Relaxed point defects in MgIn2SnAs4 (I-42m)

Each is one defect in a periodic cell, named by the atoms that it adds and removes. Nearby atoms may have rearranged, and its site needn't be the most stable one. Unless it was free, the lattice is the bulk crystal's, which may come from another functional.

Ti in place of one Mg atom (As24In12Mg5Sn6Ti, atomic moments summing to 1.5 μB), relaxed in r2SCAN+rVV10:
48
Lattice="3.0373 -9.112 -6.0099 3.0373 9.112 -6.0099 9.112 -3.0373 6.0099" pbc="T T T"
In 6.09 -3.026 -9.016
In 9.105 -0.006 -9.012
In 6.064 3.028 -9.024
As 4.549 -4.536 -7.497
As 7.598 -1.519 -7.467
As 4.548 1.53 -7.475
Sn 6.068 -6.073 -6.028
Mg 9.113 -3.04 -6.006
Sn 6.063 -0.002 -6.002
Sn 12.146 0.002 -6.008
Mg 9.102 3.031 -6.019
Mg 3.042 3.056 -6.017
As 4.527 -7.625 -4.565
As 13.696 -4.527 -4.555
As 7.59 -4.556 -4.539
As 4.537 -1.531 -4.529
As 10.626 -1.525 -4.529
As 7.596 1.522 -4.533
As 4.556 4.552 -4.527
In 9.108 -6.077 -3.019
In 6.07 -3.045 -3.008
In 12.154 -3.033 -3
In 3.026 0.01 -3.015
In 9.109 -0.003 -3.01
In 6.081 3.037 -3.002
In 9.121 6.065 -3
As 10.667 -10.656 -1.456
As 7.585 -7.584 -1.483
As 4.557 -4.568 -1.484
As 10.632 -4.564 -1.486
As 1.488 -1.48 -1.453
As 7.582 -1.515 -1.48
As 4.559 1.514 -1.48
As 10.632 1.515 -1.483
As 7.59 4.561 -1.468
Mg 12.139 -6.077 -0.007
Sn 3.042 -3.036 0.004
Sn 9.11 -3.038 -0.011
Mg 6.068 -0.003 -0.003
Sn 9.114 3.031 -0.002
Ti 12.143 6.075 -0.004
As 10.632 -7.579 1.482
As 7.583 -4.564 1.461
As 4.569 -1.513 1.492
As 10.639 -1.505 1.455
As 7.587 1.507 1.477
In 9.104 -6.063 3.007
In 9.123 -0.005 2.998

Ti in place of one Mg atom (As24In12Mg5Sn6Ti, charge -2, atomic moments summing to 2.6 μB), relaxed in r2SCAN+rVV10:
48
Lattice="3.0373 -9.112 -6.0099 3.0373 9.112 -6.0099 9.112 -3.0373 6.0099" pbc="T T T"
Ti 6.058 -0.029 -11.964
In 6.086 -3.024 -9.035
In 6.08 3.011 -9.027
As 4.544 -4.534 -7.524
As 7.623 -1.534 -7.484
As 4.545 1.536 -7.465
Sn 6.065 -6.068 -6.001
Mg 3.059 -3.048 -6.015
Mg 9.152 -3.022 -6.02
Sn 6.075 -0.02 -6.014
Mg 9.101 3.039 -6.001
As 4.488 -7.671 -4.56
As 4.544 4.558 -4.562
As 7.648 -4.516 -4.544
As 13.694 -4.514 -4.549
As 4.553 -1.536 -4.518
As 10.645 -1.52 -4.535
As 7.596 1.519 -4.534
In 6.076 -9.107 -3.015
In 9.091 -6.076 -3.002
In 6.099 -3.055 -3.008
In 12.154 -3.035 -2.996
In 3.01 -0.003 -3.013
In 9.117 -0.013 -3.014
In 6.059 3.047 -3.021
As 7.559 -7.57 -1.465
As 4.579 -4.59 -1.492
As 10.643 -4.574 -1.468
As 7.58 -1.504 -1.464
As 1.423 -1.435 -1.457
As 4.552 1.511 -1.503
As 10.626 1.518 -1.492
As 7.581 4.575 -1.503
As 10.725 -10.716 -1.421
Sn 9.149 -9.103 -0.016
Sn 3.035 -3.012 -0.045
Sn 9.114 -3.04 -0.002
Mg 6.038 0.005 -0.012
Mg 12.136 0.023 -0.019
Sn 9.072 3.021 0.018
As 10.663 -7.565 1.497
As 7.574 -4.558 1.466
As 4.569 -1.508 1.481
As 10.637 -1.49 1.459
As 7.532 1.471 1.502
In 9.106 -6.06 3.006
In 6.095 -3.014 3.018
In 9.09 -0.02 3.016

Ti in place of one Mg atom (As24In12Mg5Sn6Ti, charge -4, atomic moments summing to 1.4 μB), relaxed in r2SCAN+rVV10:
48
Lattice="3.0373 -9.112 -6.0099 3.0373 9.112 -6.0099 9.112 -3.0373 6.0099" pbc="T T T"
In 6.152 -2.979 -9.035
In 9.165 -0.002 -8.95
In 6.096 3.02 -8.991
As 4.5 -4.489 -7.63
As 7.663 -1.534 -7.401
As 4.557 1.567 -7.404
Sn 6.087 -6.012 -6.104
Mg 9.247 -3.013 -5.991
Sn 6.066 -0.028 -5.974
Mg 9.057 3.021 -5.954
Ti 3.2 -8.94 -5.919
As 7.69 -4.525 -4.592
As 4.556 4.596 -4.587
As 4.654 -7.55 -4.476
As 14.015 -4.224 -4.461
As 4.526 -1.571 -4.51
As 10.713 -1.491 -4.51
As 7.577 1.502 -4.49
In 2.938 -0.001 -3.056
In 12.076 3.005 -3.053
In 9.061 -6.148 -3.033
In 6.106 -3.126 -3.036
In 12.219 -3.02 -2.982
In 9.145 -0.015 -2.988
In 6.044 3.09 -3.018
In 9.095 6.074 -3.003
As 1.186 -1.288 -1.562
As 4.547 1.47 -1.557
As 10.85 -10.839 -1.495
As 4.626 -4.626 -1.47
As 10.664 -4.613 -1.545
As 7.55 -1.525 -1.506
As 10.578 1.56 -1.459
As 7.611 4.535 -1.471
As 7.54 -7.522 -1.389
Sn 2.961 -2.928 -0.194
Sn 9.226 -9.145 -0.104
Sn 9.105 -3.08 -0.072
Mg 12.157 -6.103 -0.031
Mg 5.969 -0.064 -0.029
Mg 12.132 0.092 -0.026
Sn 9.164 3.133 0.219
As 7.544 -4.557 1.434
As 10.631 -1.483 1.36
As 10.682 -7.582 1.501
As 4.514 -1.534 1.495
As 7.444 1.391 1.455
In 9.056 -0.041 2.925

Ti in place of one Mg atom (As24In12Mg5Sn6Ti, charge -3, atomic moments summing to 2 μB), relaxed in r2SCAN+rVV10:
48
Lattice="3.0373 -9.112 -6.0099 3.0373 9.112 -6.0099 9.112 -3.0373 6.0099" pbc="T T T"
Ti 6.059 -0.03 -11.862
In 6.114 -3.043 -9.03
As 4.544 -4.535 -7.524
As 7.628 -1.526 -7.47
As 4.559 1.54 -7.461
Sn 6.066 -6.072 -5.996
Mg 3.046 -3.062 -5.999
Mg 9.189 -2.992 -6.015
Sn 6.059 -0.035 -5.997
Mg 9.062 3.013 -5.963
Mg 3.055 3.094 -6.041
As 7.673 -4.498 -4.575
As 10.683 -1.482 -4.551
As 4.575 4.584 -4.583
As 4.515 -7.67 -4.525
As 13.679 -4.53 -4.499
As 4.538 -1.555 -4.493
As 7.571 1.496 -4.497
In 6.11 -9.095 -2.987
In 3.068 -6.083 -3.009
In 9.056 -6.067 -2.992
In 6.108 -3.095 -3.004
In 12.138 -3.014 -2.989
In 2.975 0.016 -3.026
In 9.135 -0.028 -3.007
In 6.04 3.067 -3.01
As 10.889 -10.851 -1.468
As 4.625 -4.632 -1.477
As 10.64 -4.578 -1.468
As 7.567 -1.506 -1.467
As 1.238 -1.278 -1.521
As 4.546 1.496 -1.5
As 10.625 1.529 -1.492
As 7.594 4.575 -1.493
As 7.525 -7.519 -1.433
Sn 2.994 -2.935 -0.172
Sn 9.223 -9.134 -0.132
Sn 9.101 -3.047 -0.013
Mg 6.006 -0.027 0.021
Sn 9.059 3.005 0.046
As 7.55 -4.566 1.433
As 10.652 -1.472 1.395
As 10.654 -7.58 1.504
As 4.544 -1.54 1.508
As 7.498 1.448 1.532
In 9.085 -6.054 2.974
In 6.114 -3.02 3.016
In 9.118 -0.034 2.993

Ti in place of one Mg atom (As24In12Mg5Sn6Ti, charge -1, atomic moments summing to 2.1 μB), relaxed in r2SCAN+rVV10:
48
Lattice="3.0373 -9.112 -6.0099 3.0373 9.112 -6.0099 9.112 -3.0373 6.0099" pbc="T T T"
In 6.084 -3.021 -9.042
In 6.073 3.024 -9.026
As 4.55 -4.541 -7.515
As 7.601 -1.522 -7.479
As 4.545 1.526 -7.481
Ti 3.079 -9.066 -5.96
Sn 6.088 -6.057 -6.042
Mg 9.137 -3.029 -6.024
Sn 6.065 -0.004 -6.006
Mg 9.093 3.035 -6.006
As 13.736 -4.483 -4.572
As 4.548 4.556 -4.553
As 4.58 -7.597 -4.538
As 7.613 -4.542 -4.549
As 4.533 -1.527 -4.521
As 10.638 -1.524 -4.529
As 7.593 1.52 -4.527
In 6.1 -9.117 -2.993
In 9.094 -6.094 -3.009
In 6.07 -3.056 -3.01
In 12.16 -3.051 -3.009
In 2.988 -0.004 -3.005
In 9.116 -0.005 -3.008
In 12.129 3.043 -3.015
In 6.071 3.057 -3.017
As 7.577 -7.578 -1.451
As 4.562 -4.583 -1.489
As 10.628 -4.568 -1.482
As 1.412 -1.461 -1.456
As 7.577 -1.513 -1.48
As 4.557 1.513 -1.5
As 10.624 1.52 -1.486
As 7.596 4.557 -1.479
As 10.688 -10.707 -1.419
Sn 9.133 -9.115 -0.006
Mg 12.151 -6.085 -0.006
Sn 3.026 -3.015 -0.036
Sn 9.103 -3.041 -0.007
Mg 6.042 -0.012 0
Mg 12.147 0.021 -0.022
Sn 9.106 3.03 0.037
As 10.634 -1.497 1.447
As 10.643 -7.583 1.484
As 7.573 -4.56 1.458
As 4.559 -1.525 1.488
As 7.551 1.467 1.501
In 6.09 -3.036 3.015
In 9.09 -0.038 3.015

Ti in place of one Mg atom (As24In12Mg5Sn6Ti, charge +1, atomic moments summing to 0.8 μB), relaxed in r2SCAN+rVV10:
48
Lattice="3.0373 -9.112 -6.0099 3.0373 9.112 -6.0099 9.112 -3.0373 6.0099" pbc="T T T"
In 6.107 -3.026 -9.018
In 9.085 -0.031 -9.009
In 6.031 3.028 -9.021
As 4.541 -4.521 -7.505
As 7.579 -1.518 -7.455
As 4.542 1.521 -7.471
Sn 6.073 -6.059 -6.052
Mg 9.096 -3.053 -6.006
Sn 6.047 -0.002 -5.983
Sn 12.111 0.016 -5.983
Mg 9.096 3.026 -6.021
Sn 6.088 6.047 -5.975
As 4.51 -7.626 -4.602
As 13.706 -4.521 -4.595
As 7.573 -4.561 -4.533
As 4.52 -1.534 -4.51
As 10.605 -1.533 -4.529
As 7.594 1.521 -4.534
As 4.547 4.533 -4.518
In 9.104 -6.075 -3.023
In 6.067 -3.04 -3.002
In 12.152 -3.014 -3.009
In 3.026 0.023 -3
In 9.092 -0.007 -3.006
In 6.081 3.021 -2.998
In 12.114 3.046 -2.998
In 9.119 6.035 -2.997
As 7.574 -7.587 -1.502
As 4.549 -4.575 -1.494
As 10.641 -4.567 -1.506
As 7.578 -1.518 -1.473
As 4.563 1.506 -1.467
As 10.634 1.495 -1.482
As 7.581 4.552 -1.464
As 10.655 -10.652 -1.423
As 1.484 -1.488 -1.409
Mg 12.136 -6.064 -0.009
Sn 9.118 -3.041 -0.025
Mg 6.077 -0.007 0.007
Mg 12.144 0 0.003
Sn 9.108 3.01 -0.02
As 10.624 -7.568 1.481
As 7.588 -4.564 1.451
As 4.569 -1.517 1.502
As 10.631 -1.522 1.466
As 7.591 1.503 1.49
In 9.137 -0.006 3
Ti 9.098 -3.034 5.997

Ti in place of one Mg atom (As64In32Mg15Sn16Ti, charge +2), relaxed in r2SCAN+rVV10:
128
Lattice="0 -12.1493 -12.0198 -12.1493 0 -12.0198 12.1493 0 -12.0198" pbc="T T T"
Ti -0.002 -12.143 -36.043
As -1.528 -10.622 -31.498
Sn -0.004 -12.146 -30.019
Mg 3.027 -9.115 -30.04
As -4.549 -10.634 -28.569
As 1.524 -10.624 -28.561
As -1.516 -7.6 -28.569
In 0 -9.113 -27.034
In 6.058 -9.119 -27.045
In 3.028 -6.087 -27.043
As -7.571 -10.645 -25.527
As -1.51 -10.638 -25.515
As 4.559 -10.636 -25.512
As -4.567 -7.58 -25.507
As 1.512 -7.589 -25.51
As -1.498 -4.576 -25.525
Mg -6.063 -12.148 -24.033
Mg -0.002 -12.148 -24.034
Sn -3.034 -9.113 -24.047
Sn 3.035 -9.114 -24.035
Sn 9.098 -9.103 -23.992
Mg -6.074 -6.071 -24.026
Mg 0.003 -6.088 -24.032
Sn 3.043 -3.043 -23.99
As -10.686 -10.678 -22.619
As -4.557 -10.633 -22.57
As 1.513 -10.637 -22.564
As 7.571 -10.638 -22.555
As -7.613 -7.611 -22.561
As -1.513 -7.592 -22.569
As 4.564 -7.584 -22.574
As 1.51 -4.572 -22.554
As -4.534 -4.536 -22.559
As -1.462 -1.464 -22.616
In -3.036 -12.148 -21.045
In 9.102 -12.103 -21.013
In -6.065 -9.119 -21.044
In 0 -9.114 -21.044
In 6.059 -9.095 -21.021
In 12.099 -9.101 -21.015
In -3.028 -6.086 -21.042
In 3.055 -6.087 -21.022
In 9.092 -6.059 -21.024
In 6.086 -3.051 -21.022
In 0.047 -3.043 -21.009
In 3.043 -0.042 -21.013
As -7.613 -10.612 -19.517
As -1.531 -10.618 -19.518
As 4.543 -10.628 -19.51
As -10.618 -7.609 -19.521
As -4.551 -7.598 -19.515
As 1.52 -7.601 -19.511
As 7.598 -7.597 -19.502
As -7.601 -4.55 -19.516
As -1.536 -4.537 -19.516
As 4.548 -4.547 -19.5
As -4.54 -1.534 -19.519
As 1.524 -1.52 -19.475
Sn 6.075 -12.141 -18.034
Mg -3.039 -9.111 -18.037
Mg 3.045 -9.101 -18.036
Mg 9.099 -9.099 -18.011
Sn -6.077 -6.075 -18.038
Sn 0.007 -6.071 -18.034
Sn 6.074 -6.072 -18.028
Sn 12.14 -6.074 -18.035
Mg -3.035 -3.03 -18.018
Mg 3.047 -3.043 -18.009
Mg 9.1 -3.044 -18.037
Sn 6.072 -0.005 -18.034
As 1.52 -10.631 -16.582
As -7.6 -7.596 -16.558
As 4.551 -7.596 -16.554
As -4.554 -4.554 -16.558
As 7.6 -4.551 -16.552
As -10.615 -4.546 -16.551
As -4.546 -10.615 -16.549
As -1.534 -7.602 -16.55
As 1.515 -4.547 -16.549
As -7.604 -1.533 -16.549
As -1.527 -1.522 -16.542
As 4.55 -1.514 -16.546
In 3.047 -12.107 -15.054
In 0.044 -9.101 -15.057
In 12.108 -3.045 -15.056
In 9.103 -0.041 -15.054
In 6.09 -9.097 -15.039
In -3.032 -6.062 -15.024
In 3.052 -6.058 -15.039
In 9.101 -6.087 -15.036
In -6.062 -3.03 -15.024
In -0.002 -3.033 -15.016
In 6.064 -3.048 -15.036
In -3.037 0.001 -15.013
In 3.034 0 -15.014
As -4.543 -7.61 -13.509
As 1.499 -7.567 -13.507
As -1.518 -4.557 -13.494
As 4.567 -4.564 -13.488
As -7.615 -4.535 -13.509
As -4.565 -1.511 -13.491
As 1.506 -1.508 -13.495
As 7.574 -1.5 -13.502
As -1.451 -10.694 -13.437
As -10.704 -1.446 -13.434
Sn 3.046 -9.099 -12.087
Sn 9.107 -3.046 -12.082
Mg -6.079 -6.072 -12.035
Mg -0.008 -6.057 -12.017
Sn -3.039 -3.033 -12.016
Sn 3.031 -3.034 -12.028
Mg 6.057 0.001 -12.014
As -4.569 -4.562 -10.555
As 1.511 -4.557 -10.552
As 4.556 -1.517 -10.55
As -1.516 -7.573 -10.538
As -7.578 -1.508 -10.535
As -1.515 -1.513 -10.545
In 3.028 -6.063 -9.026
In -0.001 -3.036 -9.026
In 6.064 -3.03 -9.024
In 3.035 -0.001 -9.025
As -1.525 -4.545 -7.492
As -4.548 -1.518 -7.492
As 1.528 -1.53 -7.5
Mg 3.036 -3.035 -6.019
Sn 0 0.001 -6.049
As -1.52 -1.518 -4.563
